Relaxed crystal structures

Fe2Be (I4/mcm), relaxed in r2SCAN:
{"group": "I4/mcm", "cell": {"a": 5.324, "c": 4.32}, "sites": [["Fe", "8h", 0.1603, 0.6603, 0], ["Be", "4a", 0, 0, 0.25]]}

Fe2Be (I4/mmm), relaxed in r2SCAN:
{"group": "I4/mmm", "cell": {"a": 2.84, "c": 7.702}, "sites": [["Be", "2a", 0, 0, 0], ["Fe", "4e", 0, 0, 0.3369]]}
